Relaxed surfaces of MgAl2Ge2 (P-3m1)

Miller indices refer to the conventional cell with roughly a = 4.1 Å, c = 6.8 Å. A slab's termination, or an adsorbate's site, needn't be the most stable one. Unless it was free, the lattice is the bulk crystal's, which may come from another functional.

A (0001) slab (8 Al, 8 Ge and 4 Mg atoms), relaxed in r2SCAN:
20
Lattice="4.0941 0 0 0 7.0912 0 0 0 27.856" pbc="T T F"
Mg 0 0.075 7.764
Ge 0 2.394 8.8
Ge 2.047 5.922 8.775
Al 0 4.694 9.558
Al 2.047 1.252 9.725
Al 2.047 5.967 11.442
Al 0 2.315 11.45
Ge 0 4.724 12.185
Ge 2.047 1.191 12.38
Mg 2.047 3.58 13.92
Mg 0 7.057 13.936
Ge 0 2.355 15.476
Ge 2.047 5.913 15.671
Al 2.047 1.231 16.406
Al 0 4.67 16.414
Al 0 2.294 18.131
Al 2.047 5.943 18.298
Ge 2.047 1.152 19.056
Ge 0 4.715 19.081
Mg 2.047 3.471 20.092

A (0001) slab (4 Al, 4 Ge and 2 Mg atoms), relaxed in r2SCAN:
10
Lattice="4.0941 0 0 -2.047 3.5456 0 0 0 26.0695" pbc="T T F"
Al 0 2.364 7.381
Ge 2.047 1.182 7.785
Mg 0 0 9.635
Ge 0 2.364 11.283
Al 2.047 1.182 12.138
Al 0 2.364 13.931
Ge 2.047 1.182 14.786
Mg 0 0 16.434
Ge 0 2.364 18.285
Al 2.047 1.182 18.689

A (01-11) slab (10 Al, 10 Ge and 5 Mg atoms), relaxed in r2SCAN:
25
Lattice="4.0941 0 0 -2.047 7.6405 0 0 0 28.7587" pbc="T T F"
Al 2.047 4.368 7.432
Ge 0 5.709 7.713
Ge 2.047 2.026 8.159
Mg 0 0.088 8.284
Al 0 3.26 9.06
Al 0 5.918 10.278
Ge 2.047 7.247 10.965
Mg 2.047 1.673 11.121
Ge 0 3.638 11.554
Al 2.047 4.937 12.206
Al 2.047 7.619 13.445
Ge 2.047 1.281 14.068
Mg 0 3.291 14.379
Ge 2.047 5.3 14.691
Al 0 6.603 15.314
Al 2.047 1.645 16.553
Ge 0 2.944 17.205
Mg 2.047 4.909 17.638
Ge 0 6.975 17.794
Al 0 0.663 18.48
Al 0 3.322 19.698
Mg 0 6.493 20.475
Ge 2.047 4.556 20.6
Ge 0 0.872 21.045
Al 2.047 2.213 21.327

A (01-12) slab (24 Al, 24 Ge and 12 Mg atoms), relaxed in r2SCAN:
60
Lattice="8.1882 0 0 0 9.8026 0 0 0 29.0079" pbc="T T F"
Ge 1.998 7.712 7.403
Ge 6.191 7.712 7.403
Mg 0 9.365 7.507
Al 0 6.245 7.604
Al 4.094 6.52 7.58
Ge 4.094 4.532 9.007
Ge 0 4.335 9.128
Al 2.008 5.904 9.505
Al 6.18 5.904 9.505
Al 2.074 8.888 9.722
Al 6.114 8.888 9.722
Mg 2.149 2.66 9.781
Mg 6.039 2.66 9.781
Ge 0 0.606 9.924
Ge 4.094 0.572 9.91
Ge 2.045 7.147 11.697
Ge 6.143 7.147 11.697
Mg 4.094 5.152 11.942
Al 0 8.572 11.855
Al 4.094 8.595 11.888
Mg 0 5.127 11.969
Al 4.094 1.629 12.233
Al 0 1.716 12.211
Ge 2.066 3.134 12.461
Ge 6.122 3.134 12.461
Ge 0 9.705 14.103
Ge 4.094 9.657 14.177
Al 2.062 1.302 14.335
Al 6.126 1.302 14.335
Mg 2.025 7.695 14.504
Mg 6.163 7.695 14.504
Al 2.062 4.284 14.673
Al 6.126 4.284 14.673
Ge 4.094 5.732 14.831
Ge 0 5.685 14.905
Ge 2.066 2.453 16.547
Ge 6.122 2.453 16.547
Al 0 3.871 16.797
Al 4.094 3.958 16.775
Mg 0 0.46 17.039
Mg 4.094 0.435 17.066
Al 4.094 6.794 17.119
Al 0 6.817 17.153
Ge 2.045 8.242 17.311
Ge 6.143 8.242 17.311
Ge 0 4.981 19.084
Ge 4.094 5.014 19.098
Mg 2.149 2.926 19.227
Mg 6.039 2.926 19.227
Al 2.074 6.501 19.286
Al 6.114 6.501 19.286
Al 2.008 9.486 19.502
Al 6.18 9.486 19.502
Ge 0 1.252 19.88
Ge 4.094 1.054 20.001
Al 4.094 8.869 21.427
Al 0 9.144 21.404
Mg 0 6.024 21.501
Ge 1.998 7.677 21.605
Ge 6.191 7.677 21.605

A (01-13) slab (24 Al, 24 Ge and 12 Mg atoms), relaxed in r2SCAN:
60
Lattice="8.1882 0 0 -2.047 12.6074 0 0 0 25.7402" pbc="T T F"
Mg 6.144 12.148 7.555
Ge -0.022 10.541 7.757
Ge 4.119 10.545 7.761
Ge 4.09 5.002 8.115
Al 6.143 9.058 8.116
Al 2.048 9.265 8.055
Ge -0.002 4.913 8.156
Al 2.02 6.304 8.296
Al 6.163 6.326 8.292
Mg 2.128 3.315 9.122
Mg 6.05 3.313 9.081
Ge 0.01 1.159 9.663
Ge 4.088 1.165 9.707
Al 0.054 12.225 9.786
Al 4.044 12.241 9.784
Al -0.054 9.38 10.134
Al 4.15 9.381 10.134
Ge 2.046 7.964 10.227
Ge 6.143 7.833 10.399
Mg 0.02 5.936 10.805
Mg 4.072 5.938 10.794
Al 0 2.653 11.739
Ge 6.136 4.105 11.716
Al 4.094 2.618 11.8
Ge 2.051 4.116 11.81
Al 6.149 12.336 11.911
Al 2.044 12.382 11.978
Ge 0.009 10.91 12.126
Ge 4.09 10.924 12.122
Mg 2.048 8.947 12.84
Mg 6.14 9.002 12.901
Ge -0.009 7.038 13.614
Ge 4.098 7.024 13.618
Al 2.039 5.612 13.829
Al 6.144 5.567 13.762
Ge -0.004 1.225 13.931
Al 6.141 2.723 13.94
Ge 4.099 1.235 14.025
Al 2.047 2.688 14.002
Mg -0.02 12.012 14.935
Mg 4.116 12.01 14.946
Ge 2.046 10.115 15.341
Ge 6.142 9.984 15.514
Al 0.054 8.568 15.606
Al 4.038 8.567 15.606
Ge 6.147 4.176 16.033
Al -0.054 5.723 15.954
Al 4.144 5.707 15.956
Ge 2.037 4.181 16.078
Mg -0.081 2.026 16.618
Mg 4.185 2.028 16.659
Al 2.026 11.622 17.449
Al 6.168 11.644 17.444
Ge 6.145 0.339 17.625
Ge 2.05 0.428 17.584
Al 2.045 8.89 17.624
Al 6.14 8.683 17.685
Ge 0.022 7.407 17.983
Ge 4.069 7.404 17.979
Mg 2.044 5.8 18.185
